Relaxed structures: Pnma BaCu2Se2(100) on P-4m2 Si3Ge(210) [diamond structure (310)]

2 cells of BaCu2Se2(100) on 2 of Si3Ge(210), with [010] along [1-20]; the film is strained by +3.6% and +2.2% in the plane and −2.7% along its normal. The learned potential PET-MAD placed the film on the substrate, for up to three pairs of terminations. DFT then relaxed up to 6 Å on each side of the interface, with the rest of the substrate held and the rest of the film rigid, and the same atoms of each slab alone.

The strained slab of Pnma BaCu2Se2(100) alone (20 Ba, 40 Cu and 40 Se atoms), relaxed in r2SCAN+rVV10:
100
Lattice="0 8.6493 0 -10.9919 0 0 0 0 35.84" pbc="T T F"
Ba -3.223 3.384 7.043
Ba -3.223 7.71 7.043
Se -0.96 1.222 7.065
Se -0.96 5.547 7.07
Cu -10.97 3.384 7.421
Cu -10.969 7.709 7.42
Se -5.482 1.221 8.312
Cu -6.712 3.382 8.298
Se -5.481 5.546 8.311
Cu -6.712 7.704 8.298
Se -9.019 3.386 8.784
Se -9.019 7.711 8.785
Cu -7.854 1.223 9.332
Cu -7.857 5.548 9.333
Cu -3.406 1.225 9.593
Cu -3.405 5.55 9.592
Se -2.486 3.387 10.136
Se -2.486 7.713 10.136
Ba -10.965 1.223 10.53
Ba -10.965 5.547 10.529
Ba -5.621 3.388 11.261
Ba -5.62 7.713 11.262
Se -7.948 1.22 11.847
Se -7.949 5.545 11.847
Cu -2.474 3.376 12.55
Cu -2.474 7.701 12.55
Cu -8.738 3.381 12.719
Cu -8.738 7.706 12.719
Se -3.826 1.238 13.083
Se -3.826 5.563 13.083
Se -0.143 3.377 13.431
Se -0.143 7.702 13.431
Cu -6.22 1.226 13.797
Cu -6.22 5.551 13.797
Cu -1.502 1.245 13.962
Cu -1.502 5.57 13.962
Se -7.033 3.376 14.697
Se -7.033 7.701 14.697
Ba -9.414 1.227 15.439
Ba -9.414 5.552 15.439
Ba -3.917 3.393 15.699
Ba -3.917 7.718 15.699
Se -1.536 1.218 16.439
Se -1.536 5.543 16.439
Cu -6.998 3.404 17.173
Cu -6.998 7.729 17.173
Cu -0.725 3.394 17.338
Cu -0.725 7.719 17.338
Se -5.64 1.218 17.709
Se -5.64 5.543 17.709
Se -9.324 3.398 18.054
Se -9.324 7.722 18.054
Cu -3.242 1.218 18.419
Cu -3.242 5.543 18.419
Cu -7.972 1.206 18.586
Cu -7.972 5.53 18.586
Se -2.434 3.394 19.327
Se -2.434 7.719 19.327
Ba -0.056 1.219 20.067
Ba -0.056 5.543 20.067
Ba -5.55 3.379 20.32
Ba -5.55 7.703 20.32
Se -7.933 1.23 21.059
Se -7.933 5.555 21.059
Cu -2.474 3.376 21.8
Cu -2.474 7.701 21.8
Cu -8.738 3.381 21.968
Cu -8.738 7.706 21.968
Se -3.826 1.238 22.333
Se -3.826 5.563 22.333
Se -0.143 3.377 22.68
Se -0.143 7.702 22.68
Cu -6.22 1.226 23.046
Cu -6.22 5.551 23.046
Cu -1.502 1.245 23.211
Cu -1.502 5.57 23.211
Se -7.033 3.376 23.947
Se -7.033 7.701 23.947
Ba -9.397 1.216 24.552
Ba -9.397 5.541 24.552
Ba -3.96 3.391 25.086
Ba -3.96 7.716 25.086
Se -1.475 1.22 25.638
Se -1.475 5.545 25.638
Cu -6.962 3.394 26.439
Cu -6.962 7.718 26.439
Cu -0.896 3.384 26.581
Cu -0.896 7.708 26.581
Se -5.768 1.229 26.996
Se -5.768 5.554 26.996
Se -9.366 3.38 27.43
Se -9.366 7.705 27.43
Cu -8.094 1.224 27.487
Cu -8.094 5.549 27.487
Cu -3.709 1.217 28.193
Cu -3.709 5.542 28.193
Se -2.656 3.381 28.587
Se -2.656 7.706 28.587
Ba -0.412 1.22 28.832
Ba -0.412 5.545 28.832
